Relaxed structures: I41/amd Sn(110) on P63/mmc Os(10-11)

3 cells of Sn(110) on 3 of Os(10-11), with [1-1-3] along [1-10-1]; the film is strained by +3.0% and −0.8% in the plane and −0.4% along its normal. The learned potential PET-MAD placed the film on the substrate, for up to three pairs of terminations. DFT then relaxed up to 6 Å on each side of the interface, with the rest of the substrate held and the rest of the film rigid, and the same atoms of each slab alone.

The interface (Os36Sn18), relaxed in r2SCAN+rVV10:
54
Lattice="-4.0927 -4.9194 0 4.0927 -4.9194 0 0 0 36" pbc="T T F"
Os -2.728 -5.082 6.567
Os 0.001 -5.082 6.567
Os 2.729 -5.082 6.567
Os -1.361 -7.308 6.854
Os 1.368 -7.308 6.854
Os 0.004 -2.389 6.854
Os 0.001 -8.903 8.544
Os -1.363 -3.984 8.544
Os 1.365 -3.984 8.544
Os -2.726 -6.247 8.855
Os 0.002 -6.247 8.855
Os 2.731 -6.247 8.855
Os -1.365 -7.745 10.624
Os 1.364 -7.745 10.624
Os 0 -2.825 10.624
Os -1.363 -5.101 10.977
Os 1.365 -5.101 10.977
Os 0.001 -0.181 10.977
Os 0 -6.62 12.701
Os -1.365 -1.703 12.701
Os 1.363 -1.701 12.702
Os -2.728 -3.975 13.029
Os -0.002 -3.976 13.03
Os 2.728 -3.978 13.034
Os -1.367 -5.473 14.77
Os 1.358 -5.458 14.762
Os 0.004 -0.539 14.765
Os -0.005 -7.768 15.138
Os 1.365 -2.849 15.14
Os -1.363 -2.848 15.15
Os -2.72 -4.375 16.83
Os -0.019 -4.382 16.84
Os 2.73 -4.377 16.872
Os -1.365 -6.656 17.122
Os 1.39 -6.615 17.08
Os -0.026 -1.7 17.085
Sn 0.232 -8.041 19.024
Sn 1.148 -3.177 18.99
Sn -1.44 -5.052 19.199
Sn 2.745 -6.026 19.392
Sn 2.725 -3.703 21.458
Sn -0.823 -3.549 21.634
Sn 0.903 -5.429 23.279
Sn 0.965 -1.712 23.296
Sn 0.945 -8.471 23.371
Sn -1.095 -6.077 25.384
Sn 2.998 -4.437 25.384
Sn -1.095 -2.797 25.384
Sn 0.952 -6.907 27.49
Sn -3.141 -5.267 27.49
Sn 0.952 -3.627 27.49
Sn -1.092 -7.726 29.479
Sn 3 -6.086 29.479
Sn -1.092 -4.447 29.479

The strained slab of I41/amd Sn(110) alone (Sn18), relaxed in r2SCAN+rVV10:
18
Lattice="-4.0927 -4.9194 0 4.0927 -4.9194 0 0 0 24" pbc="T T F"
Sn 1.392 -7.949 6.882
Sn -2.701 -6.308 6.88
Sn 1.392 -4.669 6.882
Sn -0.895 -8.043 8.798
Sn -0.894 -4.765 8.799
Sn -0.895 -1.485 8.798
Sn 1.078 -6.034 10.956
Sn -3.015 -4.393 10.954
Sn 1.078 -2.755 10.955
Sn -1.142 -6.396 12.987
Sn 2.951 -4.756 12.987
Sn -1.142 -3.116 12.987
Sn 0.905 -7.226 15.092
Sn -3.188 -5.586 15.092
Sn 0.904 -3.946 15.092
Sn -1.14 -8.045 17.082
Sn -1.14 -4.766 17.082
Sn -1.14 -1.486 17.082
